Relaxed surfaces of Pb16Zr12AuTi3O48 (P1)

Miller indices refer to the conventional cell with roughly a = 10.2 Å, b = 13.0 Å, c = 10.3 Å, alpha = 105.0°, beta = 69.3°, gamma = 75.5°. A slab's termination, or an adsorbate's site, needn't be the most stable one. Unless it was free, the lattice is the bulk crystal's, which may come from another functional.

A (101) slab (2 Au, 96 O, 32 Pb, 6 Ti and 24 Zr atoms, net moment 2 μB), relaxed in r2SCAN with the first 87 atoms held:
160
Lattice="11.643 0 0 5.8188 11.5712 0 0 0 31.8563" pbc="T T F"
Pb 5.827 0.019 11.72
Pb 11.626 0.006 11.736
Pb 2.998 2.991 11.677
Pb 8.76 8.491 11.743
Pb 14.619 8.556 11.702
Pb 8.799 3.131 11.782
Pb 5.843 5.795 11.758
Pb 11.579 5.758 11.756
O 6.317 3.148 12.036
O 12.074 3.152 12.019
O 6.249 8.761 12.033
O 12.053 8.76 12.021
O 9.208 11.359 12.029
O 15.034 11.367 12.028
O 3.289 5.663 12.173
Zr 8.999 -0.001 14.038
Zr 6.093 2.932 14.036
Zr 11.941 2.912 14.033
Ti 3.164 5.776 13.954
Zr 11.939 8.668 14.037
Zr 8.993 11.565 14.034
O 4.902 1.305 14.091
O 10.744 1.269 14.077
O 1.978 1.655 14.121
O 7.808 1.651 14.147
Au 9.06 5.779 14.132
O 10.647 7.024 14.096
O 7.808 7.332 14.098
Zr 6.092 8.637 14.05
O 4.737 7.069 14.227
O 13.621 7.262 14.159
O 10.39 4.279 14.294
O 4.588 4.344 14.368
O 7.567 4.482 14.393
O 13.453 4.475 14.364
O 7.576 10.14 14.377
O 10.523 10.074 14.39
O 13.415 10.111 14.362
O 16.33 10.057 14.404
Pb 3.009 3.057 15.92
Pb 14.696 8.511 15.901
Pb 5.834 0.019 15.968
Pb 8.798 2.937 15.959
Pb 5.841 5.771 15.956
Pb 11.787 5.834 15.973
Pb 8.793 8.621 15.986
Pb 5.866 11.568 15.955
O 3.45 0.175 16.229
O 9.268 0.219 16.235
O 6.311 2.816 16.223
O 12.067 2.849 16.217
O 6.352 8.436 16.239
O 12.117 8.353 16.234
O 3.303 5.921 16.357
O 9.269 5.992 16.475
Zr 3.214 0.029 18.25
Zr 11.978 2.942 18.238
Ti 3.21 5.792 18.164
Ti 9.056 5.803 18.239
Zr 11.977 8.648 18.244
Zr 14.868 11.555 18.249
Zr 6.148 2.945 18.25
O 7.903 4.282 18.336
O 13.703 4.258 18.281
O 4.85 4.535 18.288
Zr 6.15 8.632 18.257
O 7.9 9.893 18.307
O 13.705 9.886 18.318
O 10.801 10.29 18.28
O 16.652 10.325 18.275
O 1.748 1.39 18.51
O 10.67 4.54 18.468
O 4.64 7.256 18.488
O 7.653 1.445 18.553
O 4.76 1.496 18.559
O 10.539 1.537 18.615
O 7.714 7.117 18.565
O 13.486 7.067 18.562
O 10.497 7.247 18.632
Pb 0.105 0.029 20.121
Pb 5.905 0.017 20.137
Pb 8.919 3.001 20.079
Pb 14.681 8.502 20.144
Pb 8.897 8.567 20.104
Pb 3.078 3.141 20.184
Pb 5.857 5.769 20.157
O 3.486 5.525 20.326
Pb 2.948 2.614 7.464
Pb 11.511 0.103 7.558
Pb 11.274 5.802 7.711
Pb 8.516 8.57 7.7
Pb 5.54 5.448 7.833
Pb 14.341 8.386 7.84
O 9.371 0.199 7.851
O 3.077 0.53 7.933
O 12.112 2.287 7.924
O 5.363 3.148 7.931
O 6.371 8.241 7.908
O 9.084 6.305 8.04
O 12.125 7.956 7.977
O 3.26 6.042 8.052
Zr 8.959 0.063 9.736
O 10.771 4.668 9.677
O 7.975 9.725 9.748
O 13.773 9.721 9.74
O 16.73 10.442 9.748
Zr 3.188 0.005 9.823
Zr 6.076 2.847 9.758
Zr 11.889 2.849 9.815
O 2.108 4.135 9.789
O 7.77 4.257 9.787
Ti 3.083 5.764 9.842
Ti 8.844 5.777 9.829
Zr 6.037 8.65 9.826
Zr 11.815 8.651 9.895
O 10.778 10.349 9.876
O 7.398 1.312 10.003
O 4.87 4.746 9.995
O 4.463 7.391 10.129
O 7.5 7.001 10.239
O 13.397 7.006 10.228
O 10.317 7.332 10.193
O 1.691 1.356 10.334
O 4.572 1.588 10.311
O 10.397 1.571 10.253
O 9.222 5.459 11.831
Pb 11.735 5.794 20.324
O 6.32 3.049 20.44
O 12.157 3.063 20.423
O 6.282 8.813 20.367
O 12.117 8.914 20.42
O 9.311 11.396 20.417
O 15.063 11.443 20.449
O 9.165 5.582 20.45
Ti 9.07 5.867 22.214
O 10.549 7.145 22.278
O 4.753 7.188 22.306
O 13.549 7.28 22.324
Zr 6.205 8.633 22.323
Zr 12.143 2.989 22.385
Zr 6.129 3.051 22.397
O 7.742 7.108 22.352
Zr 11.99 8.603 22.352
Zr 8.997 11.503 22.365
Zr 15.051 11.47 22.418
O 1.869 1.453 22.512
O 4.716 4.403 22.547
O 13.516 4.426 22.536
Au 3.295 5.836 22.482
O 7.71 10.019 22.597
O 4.922 1.346 22.728
O 10.507 4.358 22.744
O 16.447 10.115 22.672
O 10.494 1.57 22.765
O 7.796 4.299 22.767
O 10.665 10.144 22.909
O 13.411 10.252 22.884
O 7.682 1.515 23.011
Pb 6.195 0.015 24.113
Pb 9.195 3.038 24.05

A (101) slab (2 Au, 96 O, 32 Pb, 6 Ti and 24 Zr atoms, net moment 2 μB), relaxed in r2SCAN with the first 80 atoms held:
160
Lattice="11.643 0 0 5.8188 11.5712 0 0 0 31.666" pbc="T T F"
O 3.347 5.982 11.801
Ti 8.932 5.782 13.49
Zr 8.935 0.018 13.576
Zr 6.057 2.932 13.564
Zr 11.869 2.934 13.577
O 7.781 4.248 13.608
O 10.571 4.525 13.615
Ti 3.135 5.793 13.566
Zr 6.055 8.638 13.57
Zr 11.871 8.622 13.584
O 7.784 9.875 13.645
O 13.622 9.883 13.633
O 10.731 10.314 13.601
O 16.522 10.279 13.606
Zr 8.947 11.544 13.576
O 13.624 4.272 13.663
O 7.47 1.379 13.837
O 4.749 4.53 13.795
O 10.361 7.245 13.815
O 1.732 1.434 13.879
O 4.617 1.527 13.942
O 10.482 1.485 13.885
O 7.564 7.057 13.889
O 13.435 7.106 13.891
O 4.576 7.237 13.958
Pb 5.827 0.019 15.448
Pb 2.998 2.991 15.405
Pb 14.619 8.556 15.43
Pb 11.626 0.006 15.464
Pb 8.799 3.131 15.51
Pb 5.843 5.795 15.486
Pb 11.579 5.758 15.484
Pb 8.76 8.491 15.471
O 12.074 3.152 15.747
O 9.207 5.514 15.652
O 12.053 8.76 15.749
O 6.317 3.148 15.765
O 6.249 8.761 15.762
O 9.208 11.359 15.757
O 15.034 11.367 15.756
O 3.289 5.663 15.901
Ti 3.164 5.776 17.682
Zr 8.999 -0.001 17.766
O 4.902 1.305 17.819
O 10.744 1.269 17.805
O 1.978 1.655 17.849
Zr 6.093 2.932 17.765
Zr 11.941 2.912 17.761
O 10.647 7.024 17.824
O 7.808 7.332 17.826
Zr 6.092 8.637 17.779
Zr 11.939 8.668 17.765
Zr 8.993 11.565 17.762
O 7.808 1.651 17.875
Au 9.06 5.779 17.86
O 13.621 7.262 17.887
O 10.39 4.279 18.022
O 4.737 7.069 17.955
O 4.588 4.344 18.096
O 7.567 4.482 18.121
O 13.453 4.475 18.092
O 7.576 10.14 18.105
O 10.523 10.074 18.118
O 13.415 10.111 18.09
O 16.33 10.057 18.132
Pb 3.009 3.057 19.648
Pb 14.696 8.511 19.63
Pb 5.834 0.019 19.696
Pb 8.798 2.937 19.687
Pb 5.841 5.771 19.684
Pb 11.787 5.834 19.701
Pb 8.793 8.621 19.714
Pb 5.866 11.568 19.683
O 12.067 2.849 19.945
O 3.45 0.175 19.958
O 9.268 0.219 19.963
O 6.311 2.816 19.951
O 6.352 8.436 19.967
O 12.117 8.353 19.962
O 3.303 5.921 20.085
O 8.982 5.738 7.395
Ti 8.964 5.786 9.015
O 4.625 1.417 9.055
Au 3.186 5.809 9.172
O 7.6 1.595 9.345
O 4.59 7.235 9.294
O 13.421 7.223 9.308
O 13.318 10.152 9.277
O 1.63 1.358 9.422
O 4.641 4.431 9.432
O 13.458 4.353 9.359
O 16.361 10.267 9.418
Zr 8.882 0.01 9.548
Zr 5.988 2.819 9.479
Zr 11.968 2.956 9.513
O 7.542 7.196 9.527
O 10.394 7.216 9.544
Zr 11.976 8.619 9.485
Zr 6.018 8.671 9.492
Zr 3.22 0.064 9.564
O 10.47 1.521 9.564
O 7.537 4.386 9.606
O 10.408 4.389 9.617
O 7.575 10.071 9.556
O 10.475 10.083 9.644
Pb 0.148 0.028 10.995
Pb 8.916 3.136 11.018
Pb 6.184 5.765 10.979
Pb 8.942 8.428 11.007
Pb 11.413 5.775 11.273
Pb 14.777 8.278 11.338
Pb 3.082 3.463 11.355
O 8.929 0.022 11.487
O 3.428 0.235 11.518
O 5.909 2.76 11.463
O 12.113 2.968 11.486
O 5.939 8.534 11.462
O 12.092 8.637 11.487
Pb 11.729 11.355 11.488
O 9.081 5.876 11.654
O 9.249 6.007 20.094
O 2.229 4.084 21.802
O 5.031 4.704 21.9
Ti 3.215 5.818 21.915
Ti 9.055 5.853 21.864
O 8.032 9.713 21.872
O 13.836 9.698 21.882
O 16.765 10.428 21.862
O 10.964 10.471 21.874
Zr 6.076 2.934 22.031
Zr 11.907 2.874 22
O 8.116 4.182 22.016
Zr 6.097 8.605 22.019
Zr 11.908 8.646 22.013
Zr 8.969 11.545 22
Zr 14.847 11.492 21.99
O 1.576 1.229 22.23
O 4.469 7.36 22.239
O 4.443 1.743 22.332
O 10.333 1.665 22.32
O 10.756 4.678 22.263
O 13.267 6.835 22.29
O 7.583 6.915 22.319
O 7.538 1.35 22.358
O 10.338 7.326 22.359
Pb 2.989 3.136 23.715
Pb 8.7 2.838 23.787
O 3.408 5.297 23.939
Pb 11.992 5.717 23.879
O 6.381 3.414 23.986
O 12.464 3.385 23.995
Pb 5.733 5.623 23.955
Pb 8.692 8.799 23.996
Pb 14.539 8.816 24.004
O 6.397 9.101 23.996
O 12.221 9.079 24.014
O 9.315 11.02 23.992
O 15.154 11.03 24.003
Pb 5.792 11.328 24.016
Pb 11.569 11.286 24.058
